Relaxed crystal structures

Ag2Al2Te3Se (C2), relaxed in HSE06+D3:
{"group": "C2", "cell": {"a": 12.998, "b": 6.236, "c": 6.15, "beta": 117.09}, "sites": [["Ag", "4c", 0.1184, 0, 0.8585], ["Al", "4c", 0.1206, 0.4767, 0.3819], ["Te", "2a", 0, 0.7082, 0], ["Te", "4c", 0.2497, 0.7337, 0.7297], ["Se", "2b", 0, 0.269, 0.5]]}

Cu2CdGeTe2Se2 (C2), relaxed in HSE06+D3:
{"group": "C2", "cell": {"a": 12.706, "b": 5.908, "c": 5.894, "beta": 116.61}, "sites": [["Cu", "4c", 0.2499, 0, 0.2784], ["Cd", "2a", 0, 0.495, 0], ["Ge", "2b", 0, 0.0279, 0.5], ["Te", "4c", 0.1394, 0.7773, 0.8683], ["Se", "4c", 0.1307, 0.2422, 0.3951]]}

Cu2TeSe3 (Cc), relaxed in HSE06+D3:
{"group": "Cc", "cell": {"a": 6.676, "b": 11.334, "c": 7.549, "beta": 114.2}, "sites": [["Cu", "4a", 0, 0.0514, 0], ["Cu", "4a", 0.0577, 0.2802, 0.5447], ["Te", "4a", 0.0036, 0.3542, 0.9864], ["Se", "4a", 0.3911, 0.0425, 0.0926], ["Se", "4a", 0.4145, 0.3881, 0.1639], ["Se", "4a", 0.4491, 0.2938, 0.7149]]}

Ge3TeSe2 (P3m1), relaxed in HSE06+D3:
{"group": "P3m1", "cell": {"a": 3.983, "c": 10.691}, "sites": [["Ge", "1a", 0, 0, 0], ["Ge", "1b", "1/3", "2/3", 0.331], ["Ge", "1c", "2/3", "1/3", 0.6766], ["Te", "1a", 0, 0, 0.4748], ["Se", "1b", "1/3", "2/3", 0.793], ["Se", "1c", "2/3", "1/3", 0.121]]}

Cu2ZnSiTe2Se2 (C2), relaxed in HSE06+D3:
{"group": "C2", "cell": {"a": 12.646, "b": 5.684, "c": 5.661, "beta": 115.77}, "sites": [["Cu", "4c", 0.2498, 0, 0.2807], ["Zn", "2a", 0, 0.4891, 0], ["Si", "2b", 0, 0.026, 0.5], ["Te", "4c", 0.1311, 0.7677, 0.8679], ["Se", "4c", 0.1216, 0.2448, 0.382]]}

Cu2ZnSiTe2Se2 (P1), relaxed in HSE06+D3:
{"group": "P1", "cell": {"a": 5.719, "b": 5.709, "c": 6.874, "alpha": 113.67, "beta": 65.56, "gamma": 90.05}, "sites": [["Cu", "1a", 0.022, 0, 0], ["Cu", "1a", 0.7557, 0.7186, 0.5004], ["Zn", "1a", 0.2551, 0.275, 0.4994], ["Si", "1a", 0.4812, 0.5, 0.9998], ["Te", "1a", 0.6249, 0.8622, 0.2501], ["Te", "1a", 0.8632, 0.1268, 0.7506], ["Se", "1a", 0.1369, 0.3797, 0.2378], ["Se", "1a", 0.3801, 0.6258, 0.7621]]}

Ge3TeSe2 (Cmc21), relaxed in HSE06+D3:
{"group": "Cmc2_1", "cell": {"a": 11.39, "b": 6.564, "c": 15.323}, "sites": [["Te", "4a", 0, 0.3216, 0.094], ["Se", "8b", 0.3324, 0.3251, 0.1076], ["Ge", "4a", 0, 0.6657, 0.1926], ["Ge", "8b", 0.3291, 0.6534, 0.1935], ["Ge", "4a", 0, 0.9824, 0.3144], ["Ge", "8b", 0.3296, -0.0046, 0.3148], ["Te", "4a", 0, 0.3222, 0.4136], ["Se", "8b", 0.3327, 0.3254, 0.4001]]}

Cu2TeSe3 (P21), relaxed in HSE06+D3:
{"group": "P2_1", "cell": {"a": 6.183, "b": 6.125, "c": 6.128, "beta": 89.45}, "sites": [["Cu", "2a", 0.0119, 0, 0.7447], ["Cu", "2a", 0.4974, 0.4871, 0.7335], ["Te", "2a", 0.379, 0.3767, 0.131], ["Se", "2a", 0.6157, 0.6074, 0.3676], ["Se", "2a", 0.1065, 0.6072, 0.6379], ["Se", "2a", 0.8958, 0.3833, 0.8576]]}
